Relaxed structures from a DFT study of Al(CH3O) adsorbed on Al-terminated Al3Ta(110)

They can include metastable forms and reference structures, such as a clean host or a free molecule. Learned potentials proposed many of the starting structures, and made any amorphous part.

A slab (Al67CH3OTa18), relaxed in rev-vdW-DF2 with the first 48 atoms held:
90
Lattice="10.8783 0 0 -2.7196 12.8247 0 0 0 25" pbc="T T F"
Al 1.36 2.138 6
Al 4.079 2.138 6
Al 6.799 2.138 6
Al 9.518 2.138 6
Al -1.36 6.412 6
Al 1.36 6.412 6
Al 4.079 6.412 6
Al 6.799 6.412 6
Al -1.36 10.687 6
Al 1.36 10.687 6
Al 4.079 10.687 6
Al 6.799 10.687 6
Al 0 0 7.36
Ta 2.72 0 7.36
Al 5.439 0 7.36
Ta 8.159 0 7.36
Ta 0 4.275 7.36
Al 2.72 4.275 7.36
Ta 5.439 4.275 7.36
Al 8.159 4.275 7.36
Al 0 8.55 7.36
Ta 2.72 8.55 7.36
Al 5.439 8.55 7.36
Ta 8.159 8.55 7.36
Al 1.36 2.138 8.72
Al 4.079 2.138 8.72
Al 6.799 2.138 8.72
Al 9.518 2.138 8.72
Al -1.36 6.412 8.72
Al 1.36 6.412 8.72
Al 4.079 6.412 8.72
Al 6.799 6.412 8.72
Al -1.36 10.687 8.72
Al 1.36 10.687 8.72
Al 4.079 10.687 8.72
Al 6.799 10.687 8.72
Ta 0 0 10.079
Al 2.72 0 10.079
Ta 5.439 0 10.079
Al 8.159 0 10.079
Al 0 4.275 10.079
Ta 2.72 4.275 10.079
Al 5.439 4.275 10.079
Ta 8.159 4.275 10.079
Ta 0 8.55 10.079
Al 2.72 8.55 10.079
Ta 5.439 8.55 10.079
Al 8.159 8.55 10.079
Al 1.362 2.143 11.415
Al 4.086 2.149 11.407
Al 9.518 2.127 11.408
Al 1.352 6.414 11.415
Al 4.07 6.423 11.414
Al 6.791 6.414 11.411
Al 9.516 6.412 11.41
Al -1.358 10.687 11.412
Al 1.362 10.689 11.396
Al 4.075 10.684 11.435
Al 6.801 10.677 11.38
Al 6.804 2.136 11.514
Ta 5.48 12.764 12.728
Ta 2.731 0.009 12.788
Ta -0.017 4.275 12.792
Ta 5.399 4.306 12.771
Ta 8.157 8.541 12.791
Ta 2.704 8.57 12.808
Al 0.023 0.008 12.965
Al 5.47 0.042 12.976
Al 2.692 4.292 13.003
Al 8.143 4.287 12.988
Al -0.013 8.545 12.996
Al 5.432 8.564 13.025
Al 9.437 2.119 14.046
Al 4.028 2.157 14.048
Al 6.78 6.417 14.049
Al 1.327 10.684 14.004
Al 6.834 10.688 13.982
Al 1.318 2.144 14.06
Al 1.35 6.426 14.055
Al 4.062 6.422 14.055
Al 9.506 6.41 14.05
Al -1.362 10.688 14.051
Al 4.056 10.655 14.172
Al 6.658 2.519 14.435
Al 7.415 0.288 15.214
O 4.164 11.502 15.948
H 2.279 11.54 16.874
C 3.316 11.231 17.084
H 3.339 10.153 17.295
H 3.692 11.787 17.955

A slab (Al67CH3OTa18), relaxed in rev-vdW-DF2 with the first 48 atoms held:
90
Lattice="10.8783 0 0 -2.7196 12.8247 0 0 0 25" pbc="T T F"
Al 1.36 2.138 6
Al 4.079 2.138 6
Al 6.799 2.138 6
Al 9.518 2.138 6
Al -1.36 6.412 6
Al 1.36 6.412 6
Al 4.079 6.412 6
Al 6.799 6.412 6
Al -1.36 10.687 6
Al 1.36 10.687 6
Al 4.079 10.687 6
Al 6.799 10.687 6
Al 0 0 7.36
Ta 2.72 0 7.36
Al 5.439 0 7.36
Ta 8.159 0 7.36
Ta 0 4.275 7.36
Al 2.72 4.275 7.36
Ta 5.439 4.275 7.36
Al 8.159 4.275 7.36
Al 0 8.55 7.36
Ta 2.72 8.55 7.36
Al 5.439 8.55 7.36
Ta 8.159 8.55 7.36
Al 1.36 2.138 8.72
Al 4.079 2.138 8.72
Al 6.799 2.138 8.72
Al 9.518 2.138 8.72
Al -1.36 6.412 8.72
Al 1.36 6.412 8.72
Al 4.079 6.412 8.72
Al 6.799 6.412 8.72
Al -1.36 10.687 8.72
Al 1.36 10.687 8.72
Al 4.079 10.687 8.72
Al 6.799 10.687 8.72
Ta 0 0 10.079
Al 2.72 0 10.079
Ta 5.439 0 10.079
Al 8.159 0 10.079
Al 0 4.275 10.079
Ta 2.72 4.275 10.079
Al 5.439 4.275 10.079
Ta 8.159 4.275 10.079
Ta 0 8.55 10.079
Al 2.72 8.55 10.079
Ta 5.439 8.55 10.079
Al 8.159 8.55 10.079
Al 1.363 2.143 11.415
Al 4.086 2.149 11.407
Al 9.518 2.127 11.408
Al 1.352 6.414 11.415
Al 4.07 6.423 11.414
Al 6.791 6.414 11.411
Al 9.516 6.412 11.41
Al -1.358 10.687 11.412
Al 1.362 10.689 11.396
Al 4.075 10.684 11.435
Al 6.801 10.677 11.379
Al 6.804 2.136 11.514
Ta 5.48 12.764 12.728
Ta 2.731 0.009 12.788
Ta -0.017 4.275 12.791
Ta 5.399 4.306 12.771
Ta 8.158 8.541 12.791
Ta 2.704 8.57 12.808
Al 0.023 0.008 12.965
Al 5.47 0.042 12.977
Al 2.692 4.292 13.003
Al 8.143 4.287 12.987
Al -0.013 8.545 12.996
Al 5.433 8.564 13.025
Al 9.438 2.119 14.045
Al 4.028 2.157 14.048
Al 6.78 6.417 14.049
Al 1.328 10.684 14.005
Al 6.835 10.688 13.982
Al 1.318 2.144 14.06
Al 1.35 6.426 14.055
Al 4.062 6.422 14.055
Al 9.506 6.41 14.05
Al -1.362 10.688 14.051
Al 4.057 10.655 14.172
Al 6.658 2.519 14.435
Al 7.415 0.288 15.214
O 4.167 11.501 15.947
H 2.287 11.504 16.883
C 3.332 11.223 17.091
H 3.383 10.148 17.314
H 3.698 11.797 17.954

A slab (Al67CH3OTa18), relaxed in rev-vdW-DF2 with the first 48 atoms held:
90
Lattice="10.8783 0 0 -2.7196 12.8247 0 0 0 25" pbc="T T F"
Al 1.36 2.138 6
Al 4.079 2.138 6
Al 6.799 2.138 6
Al 9.518 2.138 6
Al -1.36 6.412 6
Al 1.36 6.412 6
Al 4.079 6.412 6
Al 6.799 6.412 6
Al -1.36 10.687 6
Al 1.36 10.687 6
Al 4.079 10.687 6
Al 6.799 10.687 6
Al 0 0 7.36
Ta 2.72 0 7.36
Al 5.439 0 7.36
Ta 8.159 0 7.36
Ta 0 4.275 7.36
Al 2.72 4.275 7.36
Ta 5.439 4.275 7.36
Al 8.159 4.275 7.36
Al 0 8.55 7.36
Ta 2.72 8.55 7.36
Al 5.439 8.55 7.36
Ta 8.159 8.55 7.36
Al 1.36 2.138 8.72
Al 4.079 2.138 8.72
Al 6.799 2.138 8.72
Al 9.518 2.138 8.72
Al -1.36 6.412 8.72
Al 1.36 6.412 8.72
Al 4.079 6.412 8.72
Al 6.799 6.412 8.72
Al -1.36 10.687 8.72
Al 1.36 10.687 8.72
Al 4.079 10.687 8.72
Al 6.799 10.687 8.72
Ta 0 0 10.079
Al 2.72 0 10.079
Ta 5.439 0 10.079
Al 8.159 0 10.079
Al 0 4.275 10.079
Ta 2.72 4.275 10.079
Al 5.439 4.275 10.079
Ta 8.159 4.275 10.079
Ta 0 8.55 10.079
Al 2.72 8.55 10.079
Ta 5.439 8.55 10.079
Al 8.159 8.55 10.079
Al 1.369 2.137 11.414
Al 4.083 2.144 11.418
Al 6.807 2.143 11.411
Al 9.529 2.142 11.408
Al 1.358 6.402 11.38
Al 4.084 6.409 11.435
Al 6.795 6.415 11.396
Al 9.516 6.412 11.411
Al -1.362 10.693 11.416
Al 1.36 10.676 11.408
Al 6.792 10.699 11.406
Al 4.073 10.687 11.523
Ta 2.677 8.487 12.725
Ta 8.199 0.035 12.77
Ta 0.007 4.267 12.789
Ta 5.45 4.295 12.81
Ta 8.146 8.56 12.788
Ta 0.02 12.821 12.791
Al 0.03 0.012 12.997
Al 5.454 0.019 12.989
Al 2.727 4.284 13.029
Al 8.173 4.275 12.993
Al -0.023 8.558 12.965
Al 5.408 8.593 12.974
Al 9.533 2.14 14.044
Al 1.323 6.411 13.981
Al 6.834 6.411 14.004
Al 1.45 10.667 14.045
Al 6.847 10.708 14.048
Al 1.383 2.138 14.054
Al 4.097 2.142 14.06
Al 6.809 2.156 14.051
Al -1.358 6.416 14.052
Al -1.317 10.693 14.061
Al 4.1 6.382 14.173
Al 4.228 11.103 14.465
Al 3.481 8.853 15.199
O 4 7.244 15.945
H 5.862 7.387 16.907
C 4.852 6.981 17.081
H 4.918 5.895 17.23
H 4.418 7.451 17.974

A slab (Al67CH3OTa18), relaxed in rev-vdW-DF2 with the first 48 atoms held:
90
Lattice="10.8783 0 0 -2.7196 12.8247 0 0 0 25" pbc="T T F"
Al 1.36 2.138 6
Al 4.079 2.138 6
Al 6.799 2.138 6
Al 9.518 2.138 6
Al -1.36 6.412 6
Al 1.36 6.412 6
Al 4.079 6.412 6
Al 6.799 6.412 6
Al -1.36 10.687 6
Al 1.36 10.687 6
Al 4.079 10.687 6
Al 6.799 10.687 6
Al 0 0 7.36
Ta 2.72 0 7.36
Al 5.439 0 7.36
Ta 8.159 0 7.36
Ta 0 4.275 7.36
Al 2.72 4.275 7.36
Ta 5.439 4.275 7.36
Al 8.159 4.275 7.36
Al 0 8.55 7.36
Ta 2.72 8.55 7.36
Al 5.439 8.55 7.36
Ta 8.159 8.55 7.36
Al 1.36 2.138 8.72
Al 4.079 2.138 8.72
Al 6.799 2.138 8.72
Al 9.518 2.138 8.72
Al -1.36 6.412 8.72
Al 1.36 6.412 8.72
Al 4.079 6.412 8.72
Al 6.799 6.412 8.72
Al -1.36 10.687 8.72
Al 1.36 10.687 8.72
Al 4.079 10.687 8.72
Al 6.799 10.687 8.72
Ta 0 0 10.079
Al 2.72 0 10.079
Ta 5.439 0 10.079
Al 8.159 0 10.079
Al 0 4.275 10.079
Ta 2.72 4.275 10.079
Al 5.439 4.275 10.079
Ta 8.159 4.275 10.079
Ta 0 8.55 10.079
Al 2.72 8.55 10.079
Ta 5.439 8.55 10.079
Al 8.159 8.55 10.079
Al 1.357 2.128 11.433
Al 4.08 2.134 11.413
Al 6.798 2.143 11.411
Al 9.514 2.143 11.417
Al -1.359 6.413 11.42
Al 1.358 6.407 11.417
Al 4.081 6.41 11.41
Al 6.803 6.415 11.416
Al 1.36 10.688 11.393
Al 4.076 10.689 11.407
Al 6.796 10.685 11.433
Al -1.356 10.682 11.451
Ta 8.14 0.017 12.753
Ta -0.001 4.255 12.802
Ta 5.439 4.28 12.794
Ta 2.727 8.542 12.786
Ta 8.164 8.555 12.801
Ta 0.013 12.812 12.766
Al 8.157 12.789 12.848
Al 5.441 0.006 12.998
Al 2.716 4.258 13.018
Al 8.161 4.262 13.002
Al 0.002 8.555 13.026
Al 5.447 8.56 13.016
Al 4.081 6.41 14.047
Al 1.401 10.696 14.002
Al 4.089 10.701 14.039
Al 1.335 2.086 14.131
Al 4.078 2.119 14.052
Al 6.787 2.13 14.05
Al 9.531 2.089 14.092
Al -1.355 6.407 14.061
Al 1.359 6.404 14.055
Al 6.809 6.415 14.053
Al 6.813 10.724 14.115
Al -1.333 10.664 14.232
Al -2.67 12.695 15.615
O -1.424 11.316 16.036
H 0.543 11.877 16.51
C -0.33 11.373 16.965
H -0.048 10.352 17.26
H -0.64 11.935 17.858

A slab (Al67CH3OTa18), relaxed in rev-vdW-DF2 with the first 48 atoms held:
90
Lattice="10.8783 0 0 -2.7196 12.8247 0 0 0 25" pbc="T T F"
Al 1.36 2.138 6
Al 4.079 2.138 6
Al 6.799 2.138 6
Al 9.518 2.138 6
Al -1.36 6.412 6
Al 1.36 6.412 6
Al 4.079 6.412 6
Al 6.799 6.412 6
Al -1.36 10.687 6
Al 1.36 10.687 6
Al 4.079 10.687 6
Al 6.799 10.687 6
Al 0 0 7.36
Ta 2.72 0 7.36
Al 5.439 0 7.36
Ta 8.159 0 7.36
Ta 0 4.275 7.36
Al 2.72 4.275 7.36
Ta 5.439 4.275 7.36
Al 8.159 4.275 7.36
Al 0 8.55 7.36
Ta 2.72 8.55 7.36
Al 5.439 8.55 7.36
Ta 8.159 8.55 7.36
Al 1.36 2.138 8.72
Al 4.079 2.138 8.72
Al 6.799 2.138 8.72
Al 9.518 2.138 8.72
Al -1.36 6.412 8.72
Al 1.36 6.412 8.72
Al 4.079 6.412 8.72
Al 6.799 6.412 8.72
Al -1.36 10.687 8.72
Al 1.36 10.687 8.72
Al 4.079 10.687 8.72
Al 6.799 10.687 8.72
Ta 0 0 10.079
Al 2.72 0 10.079
Ta 5.439 0 10.079
Al 8.159 0 10.079
Al 0 4.275 10.079
Ta 2.72 4.275 10.079
Al 5.439 4.275 10.079
Ta 8.159 4.275 10.079
Ta 0 8.55 10.079
Al 2.72 8.55 10.079
Ta 5.439 8.55 10.079
Al 8.159 8.55 10.079
Al 1.35 2.148 11.414
Al 4.071 2.139 11.411
Al 6.797 2.138 11.41
Al 9.511 2.14 11.415
Al -1.357 6.414 11.396
Al 1.355 6.41 11.435
Al 4.082 6.402 11.379
Al 6.801 6.412 11.412
Al -1.353 10.698 11.407
Al 4.079 10.678 11.408
Al 6.801 10.693 11.415
Al 1.365 10.685 11.513
Ta 2.759 8.489 12.73
Ta 2.679 0.031 12.771
Ta 8.142 0.001 12.791
Ta -0.016 4.296 12.809
Ta 5.438 4.266 12.791
Ta 8.17 8.559 12.787
Al 5.423 0.012 12.988
Al 10.851 0.017 13.004
Al 2.713 4.289 13.024
Al 8.146 4.271 12.996
Al 0.03 8.592 12.974
Al 5.461 8.558 12.965
Al 4.06 2.142 14.049
Al 4.115 6.413 13.981
Al 9.485 6.412 14.006
Al -1.412 10.706 14.049
Al 3.998 10.669 14.045
Al 1.342 2.148 14.055
Al 6.787 2.135 14.051
Al 9.508 2.152 14.056
Al 6.796 6.415 14.052
Al 6.756 10.694 14.06
Al 1.337 6.379 14.171
Al 1.218 11.065 14.431
Al 1.969 8.837 15.219
O 1.433 7.23 15.944
H -0.202 6.313 16.859
C 0.681 6.911 17.133
H 0.351 7.837 17.625
H 1.314 6.329 17.819
